Relaxed structures from a DFT study of these cases:
- an O vacancy with added S near the interface of amorphous HfO2 on amorphous InGa3Zn2O8
- an O vacancy near the interface of amorphous HfO2 on amorphous InGa3Zn2O8

They can include metastable forms and reference structures, such as a clean host or a free molecule. Learned potentials proposed many of the starting structures, and made any amorphous part.

A periodic cell (Ga30Hf40In10O159SZn20), relaxed in HSE06:
260
Lattice="11 0 0 0 11 0 0 0 25.96" pbc="T T T"
O 6.253 8.41 0.01
Ga 0.864 4.837 0.17
O 0.64 1.345 0.406
Ga 1.797 9.367 0.57
O 4.497 5.749 0.75
O 4.298 10.998 0.669
O 10.278 5.843 0.926
O 0.472 8.107 0.855
O 3.43 8.468 0.916
Zn 4.775 1.898 1.009
In 9.752 2.461 1.114
O 7.728 9.967 1.276
O 1.823 5.529 1.649
Zn 7.305 0.852 1.689
O 7.183 5.865 1.703
Zn 7.079 7.982 1.768
In 9.791 9.814 1.818
O 1.046 10.388 1.953
Ga 1.405 1.315 2.148
Zn 5.702 4.593 2.083
Ga 4.504 9.792 2.097
O 3.155 2.049 2.19
O 6.223 2.641 2.152
Ga 0.506 6.783 2.257
O 0.589 3.056 2.391
O 9.009 7.791 2.356
O 9.345 0.869 2.469
In 3.458 6.787 2.459
O 8.906 3.749 2.566
Ga 8.883 5.638 2.553
Zn 2.616 3.867 2.698
O 5.223 8.102 2.853
O 5.78 0.072 2.978
O 1.709 7.867 3.146
O 4.22 4.938 3.375
O 10.586 5.814 3.54
O 3.344 10.186 3.475
Zn 7.547 2.89 3.631
Zn 4.04 1.028 3.715
Ga 1.504 9.683 3.719
Ga 0.147 4.091 3.887
O 10.287 9.668 3.968
O 1.164 0.797 4.072
O 8.18 6.083 4.314
In 10.078 0.816 4.498
In 9.035 7.996 4.492
Ga 6.734 10.7 4.483
O 1.883 4.312 4.559
Ga 5.442 7.924 4.703
O 7.085 8.934 4.692
O 8.014 1.019 4.931
O 3.473 6.943 4.869
O 10.249 2.988 5.046
O 6.605 3.605 5.107
Ga 3.445 5.097 5.149
O 3.671 2.004 5.272
Ga 7.204 5.235 5.573
O 1.609 9.375 5.571
O 5.881 6.483 5.712
O 5.854 0.314 5.973
In 1.876 1.327 6.013
Ga 2.758 8.094 6.083
Zn 5.063 2.937 6.164
O 4.557 8.773 6.313
O 9.74 7.95 6.435
O 10.794 0.382 6.548
Zn 0.011 9.379 6.675
Ga 7.455 1.186 6.761
Ga 10.414 3.444 6.816
O 4.05 4.565 6.818
Ga 4.705 10.46 7.106
O 1.02 2.687 7.34
O 7.92 5.245 7.293
O 10.507 5.2 7.267
O 3 0.119 7.408
Zn 5.657 7.316 7.395
O 6.309 2.379 7.594
O 9.062 2.369 7.585
Ga 9.093 6.684 7.606
O 2.014 7.504 7.648
O 8.304 10.827 7.757
Ga 9.916 0.68 8.215
Zn 0.896 5.984 8.206
O 7.403 7.733 8.165
O 5.778 10.472 8.581
In 7.665 3.669 8.724
Ga 4.176 4.74 8.724
O 0.365 9.915 8.664
Ga 7.42 9.484 8.796
O 4.527 6.757 8.855
Ga 2.154 10.481 8.927
Zn 1.721 2.711 9.059
Zn 5.495 1.599 9.198
O 3.719 2.965 9.196
O 10.19 6.994 9.184
Ga 2.841 7.507 9.356
O 5.948 4.703 9.511
O 2.372 5.563 9.513
O 3.439 9.291 9.492
Ga 10.681 8.758 9.995
O 1.877 0.863 10.075
O 9.895 1.056 10.057
O 8.883 9.444 10.083
O 7.144 2.171 10.183
In 6.272 6.669 10.174
O 8.909 4.216 10.37
O 6.339 8.85 10.432
O 1.385 7.942 10.538
Ga 9.517 5.929 10.646
Ga 4.82 9.937 10.637
O 4.788 0.745 10.732
O 1.002 3.369 10.703
Ga 8.28 0.977 10.995
O 8.12 6.977 11.053
In 3.344 2.088 11.197
Zn 0.408 0.414 11.28
Ga 1.778 5.017 11.261
Ga 7.87 8.889 11.593
O 0 5.618 11.653
Zn 7.273 3.51 11.811
O 3.298 4.081 11.832
O 10.989 9.57 11.815
In 10.307 3.158 11.948
O 5.152 6.571 11.917
O 7.537 10.756 12.158
O 4.394 9.388 12.329
Ga 1.203 8.119 12.421
O 8.474 2.067 12.522
Ga 4.685 4.976 12.578
O 2.062 6.405 12.793
O 0.16 1.427 12.863
O 2.952 1.149 12.988
O 5.841 3.666 13.066
Zn 5.619 8.112 13.108
O 7.536 8.347 13.292
S 8.699 4.898 13.376
O 0.791 3.838 13.513
O 10.586 7.672 13.533
Zn 3.392 10.331 13.594
Zn 10.181 9.608 13.711
Hf 0.178 5.732 13.822
O 2.158 8.67 13.999
Hf 7.431 0.792 14.063
Hf 1.65 2.138 14.087
Zn 8.513 7.058 14.302
O 4.251 5.295 14.375
Hf 3.185 6.974 14.669
O 8.843 10.632 14.717
O 4.981 7.888 14.924
O 5.768 1.822 14.977
O 0.324 10.418 15.06
Hf 5.216 3.744 15.242
O 6.191 10.411 15.234
O 8.654 2.11 15.254
O 1.611 5.815 15.285
O 3.134 2.928 15.442
O 3.127 10.701 15.487
O 10.07 5.709 15.627
O 0.759 1.791 15.837
O 6.984 4.801 15.802
Hf 8.881 4.035 15.875
Hf 10.023 0.717 16.035
O 8.025 7.718 16.082
Hf 1.567 9.37 16.183
Hf 4.796 0.494 16.3
Hf 6.249 8.662 16.371
O 2.807 7.701 16.566
O 0.02 7.926 16.781
O 10.971 3.883 17.01
Hf 0.611 5.981 17.035
Hf 1.932 2.879 17.187
O 5.181 3.928 17.261
O 10.085 10.261 17.477
O 5.506 7.142 17.616
O 4.894 9.752 17.599
O 6.111 1.149 17.7
Hf 9.154 8.34 17.729
O 3.548 1.672 17.824
O 9.608 1.722 17.839
O 8.421 4.175 17.782
Hf 6.74 5.471 17.871
O 7.472 9.513 17.927
O 2.171 9.975 17.936
O 2.148 4.766 17.97
Hf 3.686 8.03 18.43
O 1.119 1.671 18.639
O 8.223 6.709 18.677
Hf 5.281 2.688 18.889
Hf 10.117 3.521 18.903
O 10.763 5.648 18.907
O 1.718 7.466 19.053
Hf 10.18 0.334 19.202
Hf 2.723 0.388 19.336
Hf 6.556 10.891 19.264
O 6.182 4.562 19.568
O 3.866 6.309 19.617
O 10.121 8.308 19.55
O 6.971 1.978 19.884
Hf 1.806 5.561 19.906
O 4.681 0.86 19.982
O 3.48 9.358 20.045
O 8.464 10.717 20.095
O 0.837 10.654 20.185
O 0.791 3.813 20.306
O 8.939 4.406 20.313
O 9.959 1.966 20.425
Hf 9.445 6.402 20.443
O 4.161 3.366 20.466
Hf 0.911 8.662 20.534
O 6.212 9.716 20.933
O 2.406 1.476 21.156
Hf 4.725 5.267 21.208
Hf 7.553 3.276 21.285
O 0.397 6.691 21.284
O 8.077 7.626 21.334
Hf 0.617 2.208 21.512
O 2.669 5.559 21.739
Hf 8.154 9.571 21.805
Hf 4.434 9.018 21.87
O 10.301 9.387 21.948
O 5.286 7.143 21.995
Hf 4.213 1.967 22.051
O 6.609 4.897 22.053
O 2.313 8.387 22.086
O 6.208 2.144 22.54
O 9.107 5.683 22.52
O 4.292 10.93 22.551
O 8.688 2.766 22.902
O 4.218 3.943 22.926
Hf 7.226 6.665 22.971
O 0.508 3.407 23.108
Hf 1.653 6.737 23.07
O 0.447 0.896 23.242
O 7.122 8.722 23.438
O 8.704 10.696 23.479
Hf 10.697 10.113 23.748
Hf 9.702 4.284 23.805
O 3.184 1.675 24.029
O 0.401 8.187 23.992
O 4.243 8.892 24.025
Hf 7.104 2.225 24.421
O 3.102 6.333 24.413
O 0.303 5.762 24.483
O 5.783 5.965 24.492
Hf 3.95 10.828 24.576
O 6.112 0.306 24.716
Hf 1.286 2.143 24.679
Hf 4.143 4.478 24.801
O 8.42 6.762 24.765
O 8.043 3.989 24.979
O 1.931 10.309 24.978
Hf 7.511 9.912 25.113
O 5.43 3.013 25.421
Hf 10.207 7.337 25.383
Hf 4.619 7.446 25.38
O 10.678 3.478 25.515
O 2.33 3.801 25.474
O 9.631 9.415 25.49
Zn 7.258 5.522 25.798
O 8.232 1.37 25.903

A periodic cell (Ga30Hf40In10O160Zn20), relaxed in r2SCAN:
260
Lattice="11 0 0 0 11 0 0 0 25.96" pbc="T T T"
Ga 0.889 4.9 0.158
O 0.673 1.448 0.489
Ga 1.845 9.416 0.584
O 4.548 5.748 0.731
O 4.406 10.977 0.656
O 0.501 8.164 0.849
O 10.32 5.883 0.925
O 3.468 8.476 0.908
Zn 4.879 1.875 0.99
In 9.765 2.477 1.108
O 7.777 9.972 1.274
O 1.866 5.624 1.619
Zn 7.372 0.851 1.744
O 7.248 5.881 1.7
Zn 7.153 7.997 1.769
In 9.849 9.825 1.872
Zn 5.77 4.594 2.039
O 1.085 10.422 1.971
O 3.242 2.022 2.123
O 6.279 2.655 2.144
Ga 4.591 9.81 2.12
Ga 1.466 1.351 2.213
Ga 0.508 6.845 2.275
Zn 2.711 3.893 2.382
In 3.494 6.844 2.448
O 9.088 7.81 2.39
O 9.406 0.887 2.483
O 0.82 3.181 2.554
O 8.93 3.727 2.572
Ga 8.935 5.607 2.591
O 5.338 8.12 2.811
O 5.848 0.089 3.013
O 1.709 7.914 3.194
O 4.198 4.841 3.29
O 3.404 10.211 3.481
O 10.636 5.823 3.566
Zn 4.115 1.067 3.714
Zn 7.559 2.889 3.668
Ga 1.55 9.743 3.757
O 1.222 0.805 4.094
Ga 0.354 4.187 4.066
O 10.326 9.699 4.069
O 8.199 6.08 4.33
In 10.112 0.867 4.546
In 9.08 7.988 4.552
Ga 6.755 10.692 4.555
O 3.652 6.973 4.696
Ga 5.516 7.877 4.696
O 7.124 8.919 4.779
O 8.012 1.084 4.921
O 10.382 3.012 5.123
O 1.864 4.68 5.066
Ga 3.686 5.096 5.091
O 3.685 2.167 5.175
O 6.668 3.605 5.196
O 1.675 9.404 5.621
Ga 7.32 5.233 5.67
O 5.873 6.375 5.734
Ga 2.784 8.026 5.949
In 1.946 1.404 6.042
O 5.856 0.303 6.052
Zn 5.075 2.932 6.206
O 4.563 8.741 6.298
O 9.746 7.939 6.539
O 10.877 0.473 6.615
Zn -0.001 9.422 6.606
Ga 7.472 1.289 6.751
Ga 10.471 3.347 6.94
O 3.934 4.531 6.917
Zn 1.726 5.064 7.081
Ga 4.689 10.395 7.157
O 10.787 5.106 7.325
O 2.081 7.065 7.327
O 3.049 0.227 7.449
O 1.237 2.856 7.42
O 8.108 5.268 7.366
Zn 5.546 7.274 7.39
Ga 9.566 6.457 7.62
O 8.33 10.824 7.615
O 6.278 2.397 7.65
O 9.08 2.355 7.688
Ga 9.926 0.601 8.308
O 7.052 7.753 8.473
Ga 7.46 9.514 8.587
O 0.251 9.881 8.653
O 5.741 10.358 8.71
In 7.674 3.687 8.799
O 4.458 6.665 8.842
Ga 2.056 10.47 8.85
Ga 4.206 4.66 8.857
Ga 2.676 7.263 9.088
Zn 5.481 1.482 9.24
O 3.329 9.16 9.191
Zn 1.76 2.502 9.256
O 9.879 7.039 9.379
O 3.791 2.878 9.458
O 2.438 5.336 9.502
O 5.972 4.687 9.629
Ga 10.647 8.687 10.009
O 8.727 9.513 10.015
O 7.12 2.088 10.149
O 1.919 0.738 10.154
O 9.854 0.969 10.168
In 6.151 6.715 10.213
O 1.362 7.777 10.317
O 0.481 3.366 10.454
Ga 4.508 9.864 10.479
O 8.629 4.354 10.65
O 4.898 0.571 10.892
Ga 9.284 6.072 10.86
Ga 1.401 4.861 10.951
Ga 8.214 0.949 11.053
O 5.909 8.784 11.124
Zn 0.424 0.424 11.362
In 3.788 2.163 11.5
O 7.907 7.157 11.46
Ga 7.75 8.995 11.494
O 10.87 5.665 11.729
Zn 6.993 3.658 11.778
O 4.715 6.473 11.763
O 0.153 9.441 11.823
In 10.038 3.223 12.057
Ga 1.772 8.331 12.073
O 3.419 9.288 12.072
O 2.572 3.96 12.225
O 7.711 10.63 12.337
O 5.218 3.465 12.539
Ga 4.128 4.97 12.539
O 8.181 2.124 12.565
O 0.149 1.574 12.85
Zn 5 8.13 12.763
O 1.994 6.643 12.894
O 2.875 1.213 13.08
O 7.634 5.196 13.192
O 8.947 4.619 13.595
O 9.835 7.554 13.58
Zn 2.99 10.415 13.699
O 0.219 3.97 13.81
Hf 0.134 5.986 13.794
Zn 10.238 9.416 13.77
Hf 1.62 2.508 13.945
Hf 7.493 0.829 14.15
O 4.295 5.389 14.346
O 2.033 8.683 14.264
Zn 8.204 6.726 14.365
O 5.012 8.034 14.669
Hf 3.147 7.054 14.768
O 8.881 10.593 14.795
O 5.822 1.956 14.929
O 0.377 10.438 14.966
O 8.744 2.103 15.228
O 6.178 10.487 15.189
Hf 5.223 3.844 15.251
O 1.611 5.803 15.269
O 3.19 3.057 15.395
O 10.017 5.798 15.641
O 3.166 10.686 15.606
O 0.867 1.853 15.701
O 7.081 4.862 15.725
Hf 9.017 4.042 15.794
Hf 10.138 0.739 15.968
O 7.944 7.766 15.964
Hf 4.807 0.598 16.257
Hf 6.215 8.729 16.313
Hf 1.49 9.402 16.264
O 2.837 7.742 16.633
O 0.039 7.908 16.726
O 10.974 3.88 16.96
Hf 0.599 5.955 17.009
Hf 1.971 2.893 17.13
O 5.206 4 17.209
O 10.34 10.257 17.412
O 5.514 7.18 17.512
O 6.158 1.223 17.647
Hf 9.184 8.367 17.642
O 4.983 9.841 17.65
O 8.459 4.168 17.708
O 3.597 1.732 17.786
O 9.644 1.695 17.802
Hf 6.814 5.517 17.799
O 7.553 9.588 17.798
O 2.161 4.77 17.946
O 2.246 9.96 18.011
Hf 3.714 8.094 18.463
O 1.162 1.682 18.571
O 8.275 6.756 18.581
Hf 5.331 2.745 18.865
Hf 10.122 3.514 18.872
O 10.785 5.657 18.883
O 1.744 7.495 19.06
Hf 10.207 0.32 19.172
Hf 6.562 10.915 19.188
Hf 2.758 0.437 19.327
O 6.209 4.633 19.491
O 10.147 8.365 19.473
O 3.903 6.352 19.591
O 7.012 2.02 19.849
O 4.72 0.91 19.946
Hf 1.828 5.577 19.884
O 8.475 10.72 20.028
O 3.512 9.406 20.079
O 0.863 10.71 20.205
O 0.802 3.829 20.295
O 8.947 4.439 20.25
O 9.982 1.972 20.393
O 4.201 3.406 20.438
Hf 9.484 6.428 20.413
Hf 0.944 8.704 20.516
O 6.225 9.743 20.885
O 2.431 1.533 21.149
Hf 4.764 5.306 21.176
Hf 7.614 3.282 21.278
O 0.414 6.726 21.258
O 8.088 7.64 21.274
Hf 0.627 2.231 21.522
O 2.698 5.585 21.71
Hf 8.155 9.592 21.762
Hf 4.468 9.054 21.879
O 10.305 9.392 21.908
Hf 4.246 2.013 22.043
O 6.652 4.912 22.004
O 5.316 7.168 21.986
O 2.342 8.42 22.079
O 6.252 2.167 22.514
O 9.151 5.692 22.462
O 4.325 10.974 22.54
O 8.76 2.788 22.882
O 4.262 3.983 22.905
Hf 7.268 6.675 22.945
O 0.557 3.435 23.122
Hf 1.698 6.764 23.057
O 0.464 0.922 23.259
O 7.167 8.729 23.412
O 8.707 10.743 23.422
Hf 10.689 10.135 23.707
Hf 9.738 4.334 23.807
O 3.223 1.731 24.027
O 0.452 8.23 23.977
O 4.271 8.927 24.033
Hf 7.16 2.22 24.401
O 3.152 6.353 24.387
O 0.343 5.799 24.458
O 5.836 5.974 24.471
Hf 3.991 10.871 24.577
O 6.145 0.326 24.673
Hf 1.322 2.157 24.707
O 8.494 6.715 24.717
Hf 4.194 4.488 24.796
O 8.082 3.99 24.973
O 1.972 10.406 25.011
Hf 7.545 9.941 25.108
O 5.487 3.016 25.393
Hf 10.248 7.38 25.369
Hf 4.67 7.466 25.372
O 9.637 9.425 25.426
O 10.712 3.521 25.522
O 2.373 3.833 25.514
Zn 7.304 5.535 25.795
O 8.271 1.339 25.882
O 6.333 8.399 25.931
